Relaxed structures from a DFT study of an ordered monolayer of the alkyne C6H10 (R-C≡CH → RCC* + ½ H2, R = butyl) on bare W(110)

They can include metastable forms, forms that only their symmetry keeps from distorting, and reference structures, such as a clean host or a free molecule. Many lattices were held, and may come from another functional. Learned potentials proposed many of the starting structures, and made any amorphous part.

A slab (6 C, 9 H and 12 W atoms), relaxed in rev-vdW-DF2 with the first 6 atoms held:
27
Lattice="0.9126 5.1624 0 -3.6504 2.5812 0 0 0 36" pbc="T T F"
W -1.825 1.291 1
W -2.738 3.872 1
W 0 3.872 1
W 0 0 3.235
W -0.913 2.581 3.235
W -1.825 5.162 3.235
W -2.734 3.875 5.481
W -0.001 3.873 5.499
W -0.915 6.445 5.477
W -3.647 2.586 7.687
W -0.912 2.581 7.679
W -1.801 5.15 7.793
C 0.543 3.487 9.007
C -0.594 4.25 9.367
C -0.961 4.384 10.841
H -2.047 4.205 10.942
H -1.138 6.54 10.91
H -0.451 0.769 11.375
H -0.443 3.584 11.403
C -0.625 5.737 11.473
C -1.037 5.775 12.947
H -2.114 5.529 13.019
H -2.25 2.767 13.123
H -0.507 4.975 13.496
C -1.695 1.958 13.625
H -0.624 2.221 13.597
H -2.007 1.941 14.682

A slab (6 C, 9 H and 12 W atoms), relaxed in rev-vdW-DF2 with the first 6 atoms held:
27
Lattice="0.9126 5.1624 0 -3.6504 2.5812 0 0 0 36" pbc="T T F"
W -1.825 1.291 1
W -2.738 3.872 1
W 0 3.872 1
W 0 0 3.235
W -0.913 2.581 3.235
W -1.825 5.162 3.235
W -1.82 1.297 5.478
W -2.739 3.873 5.5
W 0 3.866 5.483
W -1.824 5.164 7.68
W 0.91 5.161 7.69
W -0.895 2.561 7.789
C -2.196 3.485 9.015
C -3.28 4.32 9.367
C 0.085 2.134 10.812
H -0.353 3.141 10.792
H -0.709 1.47 11.206
H -1.478 5.124 11.218
C -2.359 4.718 11.756
H -2.096 3.686 12.051
H -2.831 6.609 12.668
C -2.626 5.573 12.996
H 0.097 2.641 13.487
H -0.544 5.926 13.548
C -1.481 5.57 14.008
H -1.295 4.556 14.397
H -1.702 6.224 14.866

A slab (12 C, 18 H and 28 W atoms), relaxed in rev-vdW-DF2 with the first 14 atoms held:
58
Lattice="0 7.7436 0 -6.3882 2.5812 0 0 0 36" pbc="T T F"
W -1.825 1.291 1
W -5.476 3.872 1
W -2.738 3.872 1
W 0 3.872 1
W -3.65 6.453 1
W -0.913 6.453 1
W -4.563 9.034 1
W 0 0 3.235
W -3.65 2.581 3.235
W -0.913 2.581 3.235
W -4.563 5.162 3.235
W -1.825 5.162 3.235
W -5.476 7.744 3.235
W -2.738 7.744 3.235
W -1.838 1.269 5.466
W -5.47 3.876 5.501
W -2.725 3.884 5.462
W -0.006 3.863 5.487
W -0.895 6.442 5.51
W -3.662 6.458 5.521
W -4.567 9.045 5.48
W -3.655 2.583 7.643
W -0.878 2.566 7.668
W -4.556 5.152 7.722
W -1.88 5.182 7.719
W -0.046 7.749 7.733
W -2.71 7.765 7.705
W -5.427 7.718 7.816
C -0.662 4.251 9.012
C -5.114 9.528 9.026
C -5.924 6.024 9.321
C -3.954 8.763 9.313
H -1.369 0.975 10.422
H -1.973 7.068 10.42
H -4.3 4.03 10.682
H -3.494 5.6 10.704
C -5.658 5.711 10.793
C -3.495 8.573 10.762
C -2.076 8.043 10.941
H -0.109 2.496 11.141
C -4.336 5.035 11.145
H -3.595 1.809 11.266
H -4.211 7.903 11.271
H -5.759 6.655 11.363
H -5.9 2.638 11.911
H -0.278 6.212 12.02
C -1.634 7.875 12.394
C -0.256 7.217 12.475
H -1.964 4.769 12.595
H -2.795 3.204 12.666
C -4.139 4.921 12.659
H -1.613 1.118 12.894
H -2.375 7.269 12.946
C -2.824 4.242 13.036
H -4.987 4.368 13.1
H -4.178 5.934 13.101
H -6.289 9.698 13.513
H -2.681 4.21 14.127

A slab (12 C, 18 H and 28 W atoms), relaxed in rev-vdW-DF2 with the first 14 atoms held:
58
Lattice="-9.1259 2.5812 0 -0.9126 -5.1624 0 0 0 36" pbc="T T F"
W -2.738 -3.872 1
W -9.126 -1.291 1
W -6.388 -1.291 1
W -3.65 -1.291 1
W -0.913 -1.291 1
W -7.301 1.291 1
W -4.563 1.291 1
W -7.301 -2.581 3.235
W -4.563 -2.581 3.235
W -1.825 -2.581 3.235
W -8.213 0 3.235
W -5.476 0 3.235
W -2.738 0 3.235
W 0 0 3.235
W -2.742 -3.881 5.494
W -9.12 -1.282 5.475
W -6.386 -1.298 5.465
W -3.649 -1.284 5.498
W -0.912 -1.288 5.495
W -7.303 1.288 5.502
W -4.562 1.288 5.509
W -4.554 -2.587 7.707
W -1.819 -2.586 7.686
W -7.316 -2.547 7.728
W -8.209 -0.029 7.692
W -5.499 -0.004 7.683
W -9.107 2.57 7.696
W -2.759 0.021 7.813
C -6.075 -3.466 9.019
C -1.441 -0.915 9.023
C -0.31 -1.719 9.281
C -4.074 0.857 9.364
H -8.022 -0.074 10.634
C -8.91 0.588 10.683
H -8.736 -2.719 10.779
H -3.261 -0.492 10.808
C -3.819 0.454 10.814
H -3.2 -3.184 11.044
H -0.559 -2.552 11.244
H -4.802 0.252 11.284
C -8.548 1.886 11.408
H -5.32 -1.963 11.499
H -0.325 -0.056 11.475
C -3.985 -3.666 11.661
C -4.902 -2.614 12.288
H -3.456 -4.199 12.475
H -5.765 -3.129 12.747
H -7.055 1.029 12.711
C -7.955 1.668 12.798
H -7.786 -1.603 12.874
H -3.278 -1.312 12.967
C -4.193 -1.785 13.359
H -8.669 1.103 13.425
C -8.506 -2.176 13.481
H -9.402 -1.547 13.616
H -4.841 -0.987 13.756
H -3.895 -2.424 14.207
H -8.057 -2.338 14.474

A slab (12 C, 18 H and 28 W atoms), relaxed in rev-vdW-DF2 with the first 14 atoms held:
58
Lattice="-9.1259 2.5812 0 -0.9126 -5.1624 0 0 0 36" pbc="T T F"
W -2.738 -3.872 1
W -9.126 -1.291 1
W -6.388 -1.291 1
W -3.65 -1.291 1
W -0.913 -1.291 1
W -7.301 1.291 1
W -4.563 1.291 1
W -7.301 -2.581 3.235
W -4.563 -2.581 3.235
W -1.825 -2.581 3.235
W -8.213 0 3.235
W -5.476 0 3.235
W -2.738 0 3.235
W 0 0 3.235
W -2.733 -3.86 5.487
W -9.125 -1.319 5.469
W -6.387 -1.286 5.484
W -3.649 -1.279 5.499
W -0.915 -1.303 5.513
W -7.307 1.277 5.491
W -4.567 1.291 5.476
W -0.914 -5.118 7.712
W -4.586 -2.576 7.674
W -1.837 -2.601 7.707
W -7.282 -2.545 7.711
W -8.231 0.025 7.736
W -5.479 0.05 7.731
W -2.693 -0.004 7.71
C -4.233 -0.879 9.002
C -7.799 1.44 9.111
C -3.117 -1.701 9.283
C -8.472 -2.44 9.529
H -3.5 -4.092 10.594
H -5.487 -2.526 10.677
H -1.627 -2.406 10.675
C -2.688 -2.097 10.694
H -8.831 -0.743 10.791
C -8.553 -1.808 10.887
C -3.532 -3.232 11.293
H -7.535 -1.803 11.323
H -2.741 -1.202 11.343
H -0.482 0.011 11.347
H -4.904 0.278 11.391
C -4.989 -2.883 11.597
C -9.518 -2.552 11.814
H -8.286 1.553 11.883
C -4.846 1.078 12.148
H -3.043 -3.568 12.226
H -5.021 -2.041 12.314
H -5.878 1.345 12.428
H -4.353 0.666 13.046
H -0.831 -3.485 13.147
C -9.606 -1.951 13.216
H -8.594 -1.904 13.659
H -1.513 -0.225 13.715
C -0.493 -0.172 14.132
H -9.256 1.374 14.245
H -1.476 -4.89 15.136

A slab (6 C, 9 H and 16 W atoms), relaxed in rev-vdW-DF2 with the first 8 atoms held:
31
Lattice="5.4756 0 0 -1.8252 5.1624 0 0 0 36" pbc="T T F"
W 0.913 1.291 1
W 3.65 1.291 1
W 0 3.872 1
W 2.738 3.872 1
W 0 0 3.235
W 2.738 0 3.235
W -0.913 2.581 3.235
W 1.825 2.581 3.235
W 0.913 1.294 5.511
W 3.655 1.287 5.453
W -0.001 3.872 5.499
W 2.736 3.869 5.511
W 2.751 0.027 7.707
W 5.462 0.012 7.739
W 1.837 2.573 7.676
W 4.544 2.561 7.715
C -0.568 4.281 9.037
C 0.565 3.468 9.252
H 1.961 2.31 10.418
C 1.178 3.082 10.589
H 2.382 4.867 10.591
H 0.402 2.588 11.205
C 1.812 4.265 11.327
H 1.02 4.927 11.725
H 3.48 3.094 12.018
H 0.476 0.342 12.297
C 2.759 3.82 12.442
C 3.524 4.988 13.064
H 2.196 3.274 13.221
H 4.662 0.567 13.505
H -1.268 4.648 13.859

A slab (6 C, 9 H and 16 W atoms), relaxed in rev-vdW-DF2 with the first 8 atoms held:
31
Lattice="-5.4756 0 0 -0.9126 -5.1624 0 0 0 36" pbc="T T F"
W -5.476 -3.872 1
W -2.738 -3.872 1
W -3.65 -1.291 1
W -0.913 -1.291 1
W -4.563 -2.581 3.235
W -1.825 -2.581 3.235
W -2.738 0 3.235
W 0 0 3.235
W -5.474 -3.868 5.496
W -2.741 -3.874 5.515
W -3.644 -1.279 5.484
W -0.909 -1.303 5.47
W -4.535 -2.599 7.713
W -1.829 -2.535 7.734
W -2.741 -0.022 7.696
W -0.014 -0.002 7.677
C -6.064 -3.48 9.022
C -4.925 -4.279 9.268
H -2.605 -0.201 10.49
C -4.415 -4.724 10.63
H -3.343 -2.907 11.122
H -4.277 -0.218 11.07
H -5.694 -2.18 11.265
C -4.076 -3.587 11.601
C -5.291 -2.794 12.091
H -0.625 -3.498 12.362
H -3.56 -4.033 12.473
H -4.105 -1.246 13.083
C -4.959 -1.912 13.295
H -0.337 -1.279 13.585
H -4.684 -2.527 14.168

A slab (6 C, 9 H and 16 W atoms), relaxed in rev-vdW-DF2 with the first 8 atoms held:
31
Lattice="3.6504 5.1624 0 -3.6504 2.5812 0 0 0 36" pbc="T T F"
W -1.825 1.291 1
W 0.913 1.291 1
W 0 3.872 1
W 2.738 3.872 1
W 0 0 3.235
W -0.913 2.581 3.235
W 1.825 2.581 3.235
W 0.913 5.162 3.235
W 0.91 1.289 5.439
W -1.822 1.296 5.511
W -0.002 3.869 5.508
W -0.91 6.451 5.496
W -0.891 2.564 7.632
W 0.005 0.02 7.706
W 1.803 2.564 7.69
W 0.88 5.189 7.811
C 2.183 4.251 9.011
C -0.36 6.038 9.377
H -0.31 3.592 10.511
C -0.085 5.711 10.845
H 1.004 5.697 11.015
H -1.78 4.379 11.104
C -0.679 4.351 11.231
H -0.517 6.505 11.486
H -0.518 1.772 12.22
C -0.324 3.9 12.647
H 0.777 3.897 12.758
H -1.981 2.504 12.917
C -0.879 2.509 12.959
H -0.706 4.632 13.383
H -0.577 2.161 13.959
